Relaxed crystal structures

Tl4Ca3O9 (C2/m), relaxed in r2SCAN:
{"group": "C2/m", "cell": {"a": 11.045, "b": 3.305, "c": 12.461, "beta": 101.13}, "sites": [["Ca", "2a", 0, 0, 0], ["Ca", "4i", 0.5595, 0, 0.2912], ["Tl", "4i", 0.7652, 0, 0.1299], ["Tl", "4i", 0.8508, 0, 0.4353], ["O", "4i", 0.9096, 0, 0.281], ["O", "4i", 0.3691, 0, 0.0524], ["O", "4i", 0.1368, 0, 0.167], ["O", "4i", 0.1945, 0, 0.4008], ["O", "2d", 0, 0.5, 0.5]]}

Eu3Lu4O9 (C2/m), relaxed in r2SCAN:
{"group": "C2/m", "cell": {"a": 11.184, "b": 3.295, "c": 12.685, "beta": 102.35}, "sites": [["Eu", "2a", 0, 0, 0], ["Eu", "4i", 0.5599, 0, 0.2864], ["Lu", "4i", 0.7681, 0, 0.1292], ["Lu", "4i", 0.8512, 0, 0.437], ["O", "4i", 0.8985, 0, 0.2803], ["O", "4i", 0.3592, 0, 0.0534], ["O", "4i", 0.1492, 0, 0.166], ["O", "4i", 0.2142, 0, 0.406], ["O", "2d", 0, 0.5, 0.5]]}

Lu4Cd3O9 (C2/m), relaxed in r2SCAN:
{"group": "C2/m", "cell": {"a": 10.689, "b": 3.228, "c": 12.567, "beta": 102.6}, "sites": [["Cd", "2a", 0, 0, 0], ["Cd", "4i", 0.56, 0, 0.2808], ["Lu", "4i", 0.7687, 0, 0.1277], ["Lu", "4i", 0.8518, 0, 0.4341], ["O", "4i", 0.9097, 0, 0.2788], ["O", "4i", 0.361, 0, 0.0497], ["O", "4i", 0.142, 0, 0.1642], ["O", "4i", 0.2089, 0, 0.4023], ["O", "2d", 0, 0.5, 0.5]]}

Lu4Ni3O9 (C2/m), relaxed in r2SCAN:
{"group": "C2/m", "cell": {"a": 10.144, "b": 3.138, "c": 11.87, "beta": 105.37}, "sites": [["Ni", "2a", 0, 0, 0], ["Lu", "4i", 0.5417, 0, 0.2395], ["Ni", "4i", 0.7605, 0, 0.107], ["Lu", "4i", 0.8465, 0, 0.4253], ["O", "4i", 0.9022, 0, 0.2652], ["O", "4i", 0.3816, 0, 0.0588], ["O", "4i", 0.1381, 0, 0.1501], ["O", "4i", 0.1905, 0, 0.3884], ["O", "2d", 0, 0.5, 0.5]]}

La2Lu2Ni3O9 (C2/m), relaxed in r2SCAN:
{"group": "C2/m", "cell": {"a": 10.244, "b": 3.277, "c": 12.221, "beta": 104.72}, "sites": [["Ni", "2a", 0, 0, 0], ["La", "4i", 0.5416, 0, 0.2418], ["Ni", "4i", 0.7581, 0, 0.103], ["Lu", "4i", 0.8473, 0, 0.4306], ["O", "4i", 0.8822, 0, 0.2661], ["O", "4i", 0.3769, 0, 0.0538], ["O", "4i", 0.1413, 0, 0.1411], ["O", "4i", 0.1985, 0, 0.3962], ["O", "2d", 0, 0.5, 0.5]]}

La4Ni3O9 (Immm), relaxed in r2SCAN:
{"group": "Immm", "cell": {"a": 3.781, "b": 3.853, "c": 28.161}, "sites": [["La", "4i", 0, 0, 0.4263], ["La", "4i", 0, 0, 0.3015], ["Ni", "2a", 0, 0, 0], ["Ni", "4i", 0, 0, 0.1406], ["O", "2d", 0.5, 0, 0.5], ["O", "4i", 0, 0, 0.0652], ["O", "4i", 0, 0, 0.2172], ["O", "4j", 0.5, 0, 0.1371], ["O", "4j", 0.5, 0, 0.3615]]}

Ni3Cm4O9 (C2/m), relaxed in r2SCAN:
{"group": "C2/m", "cell": {"a": 10.399, "b": 3.308, "c": 12.402, "beta": 105.55}, "sites": [["Ni", "2a", 0, 0, 0], ["Cm", "4i", 0.5399, 0, 0.2325], ["Ni", "4i", 0.7574, 0, 0.1006], ["Cm", "4i", 0.8437, 0, 0.4184], ["O", "4i", 0.8904, 0, 0.2523], ["O", "4i", 0.3791, 0, 0.0532], ["O", "4i", 0.1399, 0, 0.1406], ["O", "4i", 0.182, 0, 0.3847], ["O", "2d", 0, 0.5, 0.5]]}

Lu4Ni3O9 (P-1), relaxed in r2SCAN:
{"group": "P-1", "cell": {"a": 5.371, "b": 3.167, "c": 11.977, "alpha": 83.05, "beta": 102.08, "gamma": 70.65}, "sites": [["Ni", "1a", 0, 0, 0], ["Lu", "2i", 0.0749, 0.35, 0.2345], ["Ni", "2i", 0.5234, 0.187, 0.1081], ["Lu", "2i", 0.6922, 0.1963, 0.4227], ["O", "2i", 0.8046, 0.9937, 0.2653], ["O", "2i", 0.7595, 0.5991, 0.0537], ["O", "2i", 0.2795, 0.7761, 0.1536], ["O", "2i", 0.3844, 0.8869, 0.3943], ["O", "1g", 0, 0.5, 0.5]]}

Ac4Ni3O9 (I4mm), relaxed in r2SCAN:
{"group": "I4mm", "cell": {"a": 3.982, "c": 28.072}, "sites": [["Ac", "2a", 0, 0, 0.568], ["Ac", "2a", 0, 0, 0.696], ["Ac", "2a", 0, 0, 0.4338], ["Ac", "2a", 0, 0, 0.3039], ["Ni", "2a", 0, 0, 0.1373], ["Ni", "2a", 0, 0, -0.0031], ["Ni", "2a", 0, 0, 0.8605], ["O", "2a", 0, 0, 0.2182], ["O", "2a", 0, 0, 0.0654], ["O", "2a", 0, 0, 0.7886], ["O", "4b", 0, 0.5, 0.1371], ["O", "4b", 0, 0.5, 0.989], ["O", "4b", 0, 0.5, 0.8686]]}
